Relaxed structures: C2/c PrNbO4(010) on P63mc ZnO(11-20)

1 cell of PrNbO4(010) on 1 of ZnO(11-20), with [001] along [0001]; the film is strained by +4.8% and −2.2% in the plane and −0.5% along its normal. The learned potential PET-MAD placed the film on the substrate, for up to three pairs of terminations. DFT then relaxed up to 6 Å on each side of the interface, with the rest of the substrate held and the rest of the film rigid, and the same atoms of each slab alone.

The interface (8 Nb, 60 O, 8 Pr and 28 Zn atoms), relaxed in r2SCAN+rVV10:
104
Lattice="5.2019 0 0 0 5.5981 0 0 0 57.6" pbc="T T F"
O 3.242 0.98 6.77
O 0.642 4.628 6.772
Zn 5.065 0.711 7.015
Zn 2.465 4.895 7.018
Zn 2.601 1.911 8.34
Zn 0 3.692 8.339
O 0.631 1.843 8.391
O 3.232 3.761 8.39
O 3.218 0.95 9.988
Zn 5.193 0.916 10.021
O 0.618 4.651 9.989
Zn 2.592 4.683 10.023
O 0.627 1.866 11.61
Zn 2.603 1.866 11.61
Zn 0.002 3.732 11.61
O 3.228 3.732 11.61
Zn 0.002 0.933 13.226
O 3.228 0.933 13.226
O 0.627 4.665 13.226
Zn 2.603 4.665 13.226
O 0.627 1.866 14.842
Zn 2.603 1.866 14.842
Zn 0.002 3.732 14.842
O 3.228 3.732 14.842
Zn 0.002 0.933 16.458
O 3.228 0.933 16.458
O 0.627 4.665 16.458
Zn 2.603 4.665 16.458
O 0.627 1.866 18.075
Zn 2.603 1.866 18.075
Zn 0.002 3.732 18.075
O 3.228 3.732 18.075
Zn 0.002 0.933 19.691
O 3.228 0.933 19.691
O 0.627 4.665 19.691
Zn 2.603 4.665 19.691
O 0.627 1.866 21.306
Zn 2.603 1.866 21.306
Zn 0.002 3.732 21.306
O 3.228 3.732 21.306
Zn 0.002 0.926 22.912
O 3.232 0.92 22.908
O 0.639 4.666 22.906
Zn 2.613 4.652 22.943
O 0.623 1.861 24.523
Zn 2.594 1.855 24.511
Zn 5.2 3.718 24.489
O 3.228 3.722 24.575
O 3.223 0.898 26.098
Zn 5.189 0.926 26.142
O 0.66 4.677 26.077
Zn 2.63 4.627 26.246
Zn 5.145 3.736 27.57
O 0.605 1.845 27.741
Zn 2.558 1.844 27.681
O 3.227 3.674 27.897
O 3.278 0.589 29.047
O 0.837 4.174 29.247
Pr 5.115 1.83 30.038
Nb 2.441 4.752 29.961
O 3.307 3.279 30.774
O 1.498 0.333 31.146
O 4.122 0.349 31.73
O 0.729 3.206 31.899
Nb 5.159 4.706 32.714
Pr 2.535 1.878 32.846
O 3.828 3.873 33.723
O 1.193 5.557 33.814
O 3.886 1.067 34.715
O 1.216 2.72 34.715
Pr 2.549 4.694 35.631
Nb 5.151 1.895 35.8
O 0.948 0.588 36.719
O 4.151 3.2 36.719
O 3.547 0.587 37.44
O 1.548 3.198 37.437
Nb 2.548 1.893 38.357
Pr 5.15 4.694 38.526
O 1.284 1.064 39.443
O 3.814 2.721 39.441
O 1.285 3.866 40.376
O 3.817 5.519 40.376
Pr 5.15 1.895 41.292
Nb 2.55 4.694 41.461
O 1.55 0.401 42.38
O 3.549 3.387 42.38
O 4.149 0.399 43.098
O 0.946 3.386 43.101
Nb 5.149 4.692 44.018
Pr 2.549 1.895 44.187
O 3.885 3.863 45.104
O 1.213 5.52 45.102
O 3.903 1.064 46.1
O 1.195 2.723 46.095
Pr 2.548 4.697 46.988
Nb 5.15 1.899 47.2
O 0.953 0.538 48.061
O 4.13 3.246 48.06
O 3.629 0.552 48.87
O 1.446 3.223 48.852
Nb 2.535 1.89 49.721
Pr 5.142 4.689 49.896
O 1.452 0.852 50.763
O 3.607 2.942 50.761

The strained slab of C2/c PrNbO4(010) alone (8 Nb, 32 O and 8 Pr atoms), relaxed in r2SCAN+rVV10:
48
Lattice="5.2019 0 0 0 5.5981 0 0 0 35.84" pbc="T T F"
O 3.67 0.121 7.11
O 1.482 3.66 7.109
Pr 5.179 1.888 7.983
Nb 2.577 4.687 8.146
O 1.508 0.454 9.006
O 3.647 3.32 9.001
O 4.179 0.428 9.81
O 0.98 3.35 9.81
Nb 5.183 4.69 10.697
Pr 2.582 1.89 10.859
O 3.922 3.842 11.77
O 1.242 5.537 11.77
O 3.918 1.064 12.726
O 1.249 2.716 12.726
Pr 2.581 4.69 13.642
Nb 5.183 1.892 13.811
O 0.98 0.585 14.73
O 4.183 3.197 14.73
O 1.58 3.195 15.448
O 3.579 0.584 15.45
Nb 2.58 1.89 16.368
Pr 5.183 4.69 16.537
O 1.316 1.061 17.454
O 3.846 2.718 17.452
O 1.317 3.863 18.387
O 3.85 5.515 18.387
Pr 5.182 1.891 19.303
Nb 2.582 4.691 19.472
O 1.583 0.398 20.391
O 3.581 3.384 20.391
O 4.181 0.396 21.109
O 0.978 3.383 21.111
Nb 5.181 4.689 22.029
Pr 2.582 1.891 22.198
O 3.917 3.86 23.115
O 1.245 5.517 23.113
O 3.935 1.061 24.111
O 1.227 2.72 24.106
Pr 2.58 4.693 24.999
Nb 5.182 1.895 25.211
O 0.985 0.535 26.072
O 4.162 3.243 26.071
O 3.661 0.548 26.881
O 1.478 3.219 26.863
Nb 2.567 1.887 27.731
Pr 5.174 4.685 27.907
O 1.484 0.849 28.774
O 3.639 2.939 28.772
